Relaxed crystal structures

Ac2CuSiH3 (R3m), relaxed in r2SCAN:
{"group": "R3m", "cell": {"a": 4.298, "c": 23.813}, "sites": [["Ac", "3a", 0, 0, 0.093], ["Ac", "3a", 0, 0, 0.9136], ["Cu", "3a", 0, 0, 0.3423], ["Si", "3a", 0, 0, 0.662], ["H", "3a", 0, 0, 0.2021], ["H", "3a", 0, 0, 0.8049], ["H", "3a", 0, 0, 0.4165]]}
